Relaxed structures: F-43m ZnS(110) on Cc Ga2Se3(010)

2 cells of ZnS(110) on 1 of Ga2Se3(010), with [1-12] along [001]; the film is strained by +2.4% and +0.9% in the plane and −0.9% along its normal. The learned potential PET-MAD placed the film on the substrate, for up to three pairs of terminations. DFT then relaxed up to 6 Å on each side of the interface, with the rest of the substrate held and the rest of the film rigid, and the same atoms of each slab alone.

The interface (16 Ga, 20 S, 24 Se and 20 Zn atoms), relaxed in r2SCAN+rVV10:
80
Lattice="6.6577 0 0 -2.1419 6.3271 0 0 0 53.76" pbc="T T F"
Se 2.2 5.337 6.657
Se 0.116 2.292 6.81
Ga 6.29 0.073 7.265
Se 3.291 2.235 8.642
Ga 5.602 2.98 8.746
Ga 1.281 6.078 8.726
Se -1.085 5.409 8.931
Ga 2.27 3.164 10.669
Se 2.345 5.493 10.741
Se 0.042 2.112 10.759
Se 3.365 2.11 12.603
Se -0.95 5.497 12.623
Ga 5.58 3.166 12.667
Se 2.21 5.426 14.485
Ga 2.296 2.971 14.632
Ga 4.553 6.135 14.56
Se -0.048 2.263 14.707
Ga 3.322 0.002 16.525
Se 3.45 2.333 16.569
Se -1.035 5.274 16.589
Se 2.294 5.274 18.435
Ga 6.651 0.002 18.499
Se 0.121 2.333 18.455
Se 3.281 2.263 20.317
Ga 5.624 2.971 20.392
Se -1.119 5.426 20.539
Ga 1.225 6.135 20.464
Se 0.036 2.11 22.421
Ga 2.251 3.166 22.357
Se 2.379 5.497 22.401
Se -0.976 5.5 24.249
Se 3.363 2.113 24.286
Ga -1.07 3.175 24.329
Se 2.231 5.445 26.175
Ga -2.047 6.116 26.24
Ga 2.257 3.006 26.274
Se -0.051 2.256 26.366
Se 3.481 2.283 28.199
Se -1.063 5.253 28.246
Ga 1.135 6.206 28.236
S -0.086 2.307 30.021
Zn 6.615 0.049 30.146
Zn 2.064 3.005 30.129
S 2.244 5.425 30.097
Zn 5.553 3.043 31.917
S 3.308 2.28 31.967
S -1.109 5.416 31.982
Zn 1.068 6.268 31.99
Zn 2.17 3.071 33.842
S 2.227 5.43 33.834
Zn 4.434 6.249 33.849
S -0.033 2.267 33.851
S 3.297 2.264 35.72
Zn 5.505 3.073 35.721
S -1.102 5.427 35.72
Zn 1.105 6.237 35.721
S -0.031 2.264 37.602
Zn 2.176 3.073 37.603
S 2.227 5.427 37.602
Zn 4.434 6.237 37.603
S 3.297 2.264 39.483
Zn 5.505 3.073 39.484
S -1.102 5.427 39.483
Zn 1.105 6.237 39.484
S -0.031 2.264 41.364
Zn 2.176 3.073 41.366
S 2.227 5.427 41.364
Zn 4.434 6.237 41.366
Zn 5.497 3.076 43.221
Zn 1.098 6.239 43.221
S 3.284 2.271 43.261
S -1.116 5.434 43.261
S -0.034 2.263 45.117
S 2.223 5.426 45.117
Zn 2.172 3.072 45.197
Zn 4.43 6.235 45.197
Zn 2.937 0.136 46.562
Zn 5.194 3.3 46.562
S 3.233 2.312 47.103
S -1.167 5.475 47.103

The strained slab of F-43m ZnS(110) alone (20 S and 20 Zn atoms), relaxed in r2SCAN+rVV10:
40
Lattice="6.6577 0 0 -2.1419 6.3271 0 0 0 30.24" pbc="T T F"
S -0.096 2.319 6.559
S 2.163 5.482 6.559
Zn 6.263 0.145 7.102
Zn 1.863 3.307 7.103
Zn 5.504 3.078 8.467
S -1.104 5.432 8.55
Zn 1.104 6.241 8.467
S 3.296 2.268 8.551
S -0.046 2.276 10.404
Zn 2.167 3.082 10.442
S 2.211 5.439 10.404
Zn 4.425 6.245 10.442
S 3.297 2.264 12.298
Zn 5.505 3.073 12.3
S -1.102 5.427 12.298
Zn 1.105 6.237 12.3
S -0.031 2.264 14.18
Zn 2.176 3.073 14.181
S 2.227 5.427 14.18
Zn 4.434 6.237 14.181
S 3.297 2.264 16.061
Zn 5.505 3.073 16.063
S -1.102 5.427 16.061
Zn 1.105 6.237 16.063
S -0.031 2.264 17.943
Zn 2.176 3.073 17.944
S 2.227 5.427 17.943
Zn 4.434 6.237 17.944
S 3.284 2.271 19.84
Zn 5.497 3.076 19.8
S -1.116 5.434 19.84
Zn 1.098 6.239 19.8
S -0.034 2.263 21.695
S 2.223 5.426 21.695
Zn 2.172 3.072 21.776
Zn 4.43 6.235 21.776
Zn 2.937 0.136 23.141
Zn 5.194 3.3 23.141
S 3.233 2.312 23.681
S -1.167 5.475 23.681
